Relaxed point defects in MoO3 (I-42d)

Each is one defect in a periodic cell, named by the atoms that it adds and removes. Nearby atoms may have rearranged, and its site needn't be the most stable one. Unless it was free, the lattice is the bulk crystal's, which may come from another functional.

One interstitial H atom (HMo16O48, charge +1), loosely relaxed in r2SCAN:
65
Lattice="-7.1351 -7.1351 0 7.1351 -7.1351 0 0 0 10.6539" pbc="T T T"
O -1.406 -8.426 0
O 1.435 -5.874 0.08
O 0.024 -10.735 0.767
O 0.002 -3.6 0.757
Mo -0.353 -1.912 1.25
Mo -0.361 -8.992 1.279
Mo 0.359 -5.463 1.369
Mo 0.179 -12.498 1.556
O -7.022 -7.129 1.762
O -0.01 -7.17 1.893
O -1.431 -9.434 2.568
O -1.419 -2.239 2.578
O -1.281 -12.098 2.678
O 1.365 -12.031 2.723
O 1.275 -9.275 2.692
O -1.312 -4.948 2.673
O 1.389 -4.864 2.658
O 1.263 -2.16 2.682
O 3.526 -10.718 3.434
O 3.555 -3.61 3.467
Mo 1.702 -10.317 4.019
Mo -1.894 -3.929 3.96
Mo 1.653 -3.221 4.011
Mo -1.91 -10.995 4.063
O -0.021 -10.693 4.517
O -0.049 -3.528 4.538
O -2.167 -9.445 5.323
O -4.86 -9.309 5.26
O 2.26 -9.271 5.296
O -2.289 -5.01 5.26
O 4.866 -4.987 5.309
O -2.18 -2.279 5.32
O 2.154 -11.979 5.387
O 2.12 -4.863 5.398
O -3.585 -7.155 6.135
O 3.538 -7.127 6.145
Mo -3.235 -8.935 6.678
Mo 3.924 -8.947 6.652
Mo -3.924 -5.371 6.665
Mo 3.162 -5.394 6.695
O -3.556 -10.706 7.178
O -3.536 -3.582 7.193
O -2.157 -8.442 7.944
O 4.991 -8.434 7.921
O 2.264 -8.593 8.001
O -4.845 -8.543 8.01
O 2.108 -5.851 8.004
O -4.984 -5.831 7.976
O -2.267 -5.735 8.012
O 4.831 -5.731 8.021
O 0.01 -14.24 8.769
O 0.012 -7.131 8.772
Mo 1.888 -7.534 9.335
Mo -1.677 -6.774 9.292
Mo 5.451 -6.772 9.289
Mo -5.253 -7.489 9.353
O 3.574 -7.207 9.847
O -3.548 -7.151 9.857
H 1.582 -12.075 10.085
O -1.345 -12.851 10.622
O 1.391 -12.87 10.594
O 1.296 -8.567 10.616
O 5.747 -8.442 10.632
O -1.258 -5.716 10.621
O 1.325 -1.414 10.611

One interstitial H atom (HMo16O48, charge -1), loosely relaxed in r2SCAN:
65
Lattice="-7.1351 -7.1351 0 7.1351 -7.1351 0 0 0 10.6539" pbc="T T T"
O 1.256 -8.553 0.013
O 1.36 -5.845 0.004
O -1.48 -8.402 0.088
O 5.711 -8.394 0.088
O -0.135 -10.644 0.742
H 1.91 -11.33 0.822
O -0.005 -3.56 0.78
Mo 0.564 -12.232 1.207
Mo 0.33 -5.221 1.288
Mo -0.401 -8.788 1.401
Mo -0.315 -1.609 1.402
O -7.024 -7.112 1.871
O -0.04 -7.119 1.922
O 1.423 -4.869 2.603
O -1.253 -12.121 2.691
O -1.41 -9.393 2.711
O 1.286 -9.309 2.698
O -1.291 -4.978 2.668
O -1.347 -2.226 2.692
O 1.344 -2.182 2.676
O 1.391 -12.044 2.777
O -3.545 -10.711 3.444
O 3.602 -10.66 3.432
Mo -1.683 -11.085 4.001
Mo 1.852 -10.37 3.963
Mo -1.703 -3.905 3.991
Mo 1.883 -3.224 3.971
O 0.033 -3.597 4.511
O 0.02 -10.709 4.565
O 2.173 -12.002 5.34
O -4.839 -9.285 5.285
O 2.301 -9.312 5.295
O -2.26 -4.952 5.27
O 4.864 -4.994 5.284
O 2.162 -4.867 5.347
O -2.152 -9.424 5.399
O -2.131 -2.276 5.4
O 3.558 -7.155 6.141
O -3.525 -7.142 6.122
Mo -3.929 -5.385 6.648
Mo 3.908 -8.954 6.676
Mo -3.207 -8.941 6.69
Mo 3.211 -5.375 6.654
O 3.543 -10.721 7.203
O 3.558 -3.586 7.205
O -5.022 -5.871 7.902
O -4.849 -8.544 7.989
O 4.921 -8.453 8.007
O -2.144 -8.435 7.988
O 2.142 -5.847 7.951
O -2.294 -5.711 8.019
O 4.848 -5.732 8.016
O 2.243 -8.541 8.058
O -0.068 -0.143 8.717
O -0.035 -7.169 8.803
Mo -5.513 -7.552 9.292
Mo 1.666 -7.495 9.332
Mo -1.915 -6.782 9.351
Mo 5.247 -6.786 9.359
O -3.6 -7.143 9.841
O 3.533 -7.088 9.897
O -5.779 -6.011 10.515
O -1.236 -12.862 10.566
O -1.34 -5.734 10.633
O 1.273 -1.533 10.593

One interstitial H atom (HMo16O48, atomic moments summing to 0.7 μB), loosely relaxed in r2SCAN:
65
Lattice="-7.1351 -7.1351 0 7.1351 -7.1351 0 0 0 10.6539" pbc="T T T"
O 1.253 -8.565 0.008
O 1.357 -5.863 0.011
O -1.46 -8.405 0.087
O 5.7 -8.416 0.085
O -0.081 -10.681 0.734
H 1.916 -11.355 0.827
O 0.009 -3.556 0.762
Mo 0.41 -12.321 1.245
Mo 0.332 -5.219 1.287
Mo -0.375 -8.774 1.401
Mo -0.334 -1.643 1.392
O -7.094 -7.116 1.883
O -0.045 -7.115 1.938
O 1.425 -4.86 2.598
O -1.239 -12.132 2.665
O 1.414 -12.027 2.677
O -1.39 -9.42 2.681
O 1.299 -9.32 2.687
O -1.286 -4.976 2.671
O -1.363 -2.257 2.676
O 1.332 -2.179 2.679
O -3.531 -10.706 3.437
O 3.595 -10.667 3.443
Mo -1.675 -11.087 4
Mo 1.877 -10.347 3.981
Mo -1.683 -3.917 4.009
Mo 1.896 -3.22 3.964
O 0.032 -10.737 4.541
O 0.037 -3.599 4.521
O 2.171 -11.993 5.336
O -4.823 -9.282 5.273
O 2.291 -9.274 5.295
O -2.261 -4.958 5.282
O 4.873 -4.99 5.274
O 2.165 -4.863 5.344
O -2.129 -9.427 5.383
O -2.135 -2.273 5.399
O -3.535 -7.141 6.129
O 3.573 -7.145 6.152
Mo -3.931 -5.381 6.646
Mo -3.193 -8.945 6.672
Mo 3.922 -8.945 6.685
Mo 3.201 -5.372 6.657
O 3.542 -10.71 7.198
O 3.57 -3.581 7.192
O -5.013 -5.864 7.918
O -4.867 -8.559 7.993
O -2.156 -8.43 7.984
O 4.948 -8.441 8.01
O 2.134 -5.841 7.953
O -2.301 -5.706 8.028
O 4.843 -5.721 8.034
O 2.25 -8.536 8.053
O -0.043 -7.176 8.798
O -0.051 -0.093 8.752
Mo -5.491 -7.546 9.275
Mo 1.655 -7.5 9.323
Mo -1.916 -6.779 9.352
Mo 5.23 -6.791 9.357
O -3.614 -7.127 9.85
O 3.528 -7.101 9.889
O -1.274 -12.886 10.616
O -5.78 -5.926 10.576
O -1.337 -5.736 10.633
O 1.271 -1.476 10.61

One interstitial H atom (HMo16O48, charge +1), loosely relaxed in HSE06:
65
Lattice="-7.1351 -7.1351 0 7.1351 -7.1351 0 0 0 10.6539" pbc="T T T"
O -1.378 -8.431 0
O 1.404 -5.826 0.076
O 0.023 -10.703 0.746
O -0.04 -3.583 0.733
Mo -0.352 -1.941 1.238
Mo -0.341 -9.03 1.25
Mo 0.353 -5.484 1.386
Mo 0.176 -12.546 1.568
O -7.031 -7.117 1.812
O 0.023 -7.14 1.89
O -1.289 -12.051 2.646
O -1.388 -9.396 2.562
O -1.401 -2.232 2.572
O 1.335 -12.026 2.707
O 1.293 -9.282 2.711
O -1.32 -4.922 2.687
O 1.37 -4.848 2.652
O 1.258 -2.174 2.693
O 3.527 -10.731 3.439
O 3.574 -3.58 3.454
Mo -1.931 -10.977 4.014
Mo 1.67 -10.307 4.043
Mo -1.931 -3.918 3.951
Mo 1.614 -3.223 4.019
O -0.004 -10.672 4.523
O -0.038 -3.515 4.555
O -2.159 -9.423 5.315
O -4.861 -9.34 5.258
O 2.255 -9.288 5.305
O -2.275 -4.984 5.252
O 4.883 -4.951 5.258
O -2.181 -2.273 5.342
O 2.181 -11.998 5.4
O 2.171 -4.885 5.382
O -3.62 -7.154 6.118
O 3.526 -7.139 6.127
Mo -3.929 -5.475 6.64
Mo -3.224 -9.037 6.675
Mo 3.929 -9.048 6.686
Mo 3.176 -5.489 6.653
O -3.517 -10.711 7.168
O -3.52 -3.588 7.204
O -2.189 -8.46 7.913
O 4.962 -8.453 7.924
O 2.252 -8.557 8.036
O -4.869 -8.548 8.031
O -4.98 -5.83 7.972
O -2.272 -5.761 8.026
O 2.119 -5.837 7.967
O 4.84 -5.754 8.021
O 0.002 -14.225 8.775
O 0.001 -7.109 8.779
Mo -5.231 -7.492 9.348
Mo -1.659 -6.775 9.293
Mo 5.47 -6.767 9.284
Mo 1.908 -7.5 9.35
O -3.56 -7.166 9.854
O 3.569 -7.177 9.851
H 1.562 -12.028 10.161
O -1.338 -12.855 10.61
O 1.368 -12.843 10.638
O 1.319 -8.515 10.625
O -1.282 -5.732 10.617
O 1.316 -1.363 10.618
O 5.762 -8.424 10.651

One interstitial H atom (HMo16O48, atomic moments summing to 0.9 μB), loosely relaxed in HSE06:
65
Lattice="-7.1351 -7.1351 0 7.1351 -7.1351 0 0 0 10.6539" pbc="T T T"
O -1.39 -8.413 0.008
O 5.715 -8.446 -0.001
O 1.421 -5.79 0.052
O 0.018 -10.652 0.753
O -0.024 -3.563 0.822
Mo -0.362 -8.993 1.277
Mo -0.391 -1.841 1.292
Mo 0.37 -5.41 1.357
Mo 0.239 -12.523 1.496
O 0.001 -7.094 1.841
O 0.04 -0.069 1.794
O -1.407 -9.378 2.589
O -1.434 -2.25 2.614
O -1.316 -12.108 2.703
O 1.347 -12.003 2.675
O 1.28 -9.258 2.728
O -1.342 -4.947 2.703
O 1.391 -4.861 2.655
O 1.285 -2.168 2.722
O 3.521 -10.712 3.463
O 3.566 -3.601 3.461
Mo -1.909 -3.909 3.947
Mo -1.908 -11.044 3.98
Mo 1.677 -10.303 4.043
Mo 1.648 -3.224 4.023
O -0.012 -10.68 4.515
O -0.031 -3.54 4.535
O -2.164 -9.417 5.333
O -4.865 -9.337 5.28
O 2.24 -9.283 5.315
O -2.279 -4.955 5.268
O 4.876 -4.964 5.287
O 2.173 -11.998 5.381
O 2.174 -4.888 5.385
O -2.179 -2.259 5.359
O -3.611 -7.143 6.095
O 3.529 -7.141 6.126
Mo -3.929 -5.479 6.621
Mo 3.203 -5.476 6.641
Mo -3.212 -9.044 6.669
Mo 3.92 -9.043 6.693
O -3.518 -10.714 7.191
O -3.542 -3.577 7.203
O 4.955 -8.456 7.939
O -2.172 -8.448 7.903
O -4.87 -8.547 7.993
O 2.25 -8.539 8.042
O -4.977 -5.828 7.955
O -2.275 -5.753 8.008
O 2.151 -5.824 7.964
O 4.872 -5.76 8.017
O -7.13 -7.134 8.784
O 0.004 -7.101 8.789
Mo -5.247 -7.534 9.34
Mo -1.682 -6.766 9.286
Mo 5.461 -6.781 9.288
Mo 1.891 -7.476 9.35
O -3.554 -7.186 9.828
O 3.575 -7.149 9.842
H 1.569 -12.116 10.056
O -1.312 -12.854 10.595
O 1.326 -8.488 10.627
O -5.717 -5.776 10.584
O -1.299 -5.702 10.584
O 1.328 -1.442 10.578

One interstitial H atom (HMo16O48, charge -1), loosely relaxed in HSE06:
65
Lattice="-7.1351 -7.1351 0 7.1351 -7.1351 0 0 0 10.6539" pbc="T T T"
O 1.36 -5.83 0.022
O -1.438 -8.433 0.091
O 5.707 -8.414 0.089
H 1.91 -11.387 0.79
O -0.088 -10.662 0.771
O -0.031 -3.591 0.811
Mo 0.58 -12.265 1.197
Mo 0.334 -5.241 1.3
Mo -0.387 -8.809 1.397
Mo -0.34 -1.637 1.385
O -7.028 -7.159 1.836
O -0.032 -7.137 1.892
O 1.4 -4.882 2.604
O -1.306 -12.126 2.738
O 1.375 -12.081 2.733
O -1.398 -9.393 2.688
O 1.293 -9.339 2.716
O -1.3 -4.982 2.716
O -1.355 -2.234 2.684
O 1.335 -2.209 2.698
O 3.581 -10.648 3.448
O -3.549 -10.674 3.453
Mo -1.64 -11.068 4.02
Mo 1.906 -10.354 3.977
Mo -1.645 -3.893 4.013
Mo 1.928 -3.207 3.976
O 0.024 -3.59 4.543
O 0.026 -10.725 4.565
O 2.19 -11.986 5.342
O -4.846 -9.265 5.279
O 2.276 -9.284 5.292
O -2.25 -4.895 5.281
O 4.875 -4.938 5.299
O -2.166 -9.366 5.403
O 2.187 -4.843 5.351
O -2.161 -2.227 5.412
O -3.552 -7.115 6.106
O 3.532 -7.125 6.124
Mo -3.935 -5.454 6.62
Mo 3.219 -5.442 6.619
Mo -3.206 -9.006 6.72
Mo 3.897 -9.017 6.707
O -3.546 -10.688 7.208
O 3.553 -10.692 7.206
O -5.022 -5.835 7.88
O 2.164 -5.794 7.933
O -4.857 -8.5 7.991
O -2.152 -8.419 7.973
O 4.899 -8.437 7.993
O -2.317 -5.702 8.042
O 4.855 -5.723 8.014
O 2.233 -8.482 8.057
O -0.068 -0.154 8.71
O -0.024 -7.148 8.8
Mo -5.555 -7.563 9.299
Mo 1.638 -7.469 9.328
Mo 5.22 -6.771 9.35
Mo -1.947 -6.781 9.352
O -3.585 -7.167 9.843
O 3.544 -7.056 9.891
O -1.233 -12.879 10.539
O -5.755 -6.052 10.518
O 1.28 -8.539 10.637
O -1.355 -5.771 10.63
O 1.253 -1.57 10.556
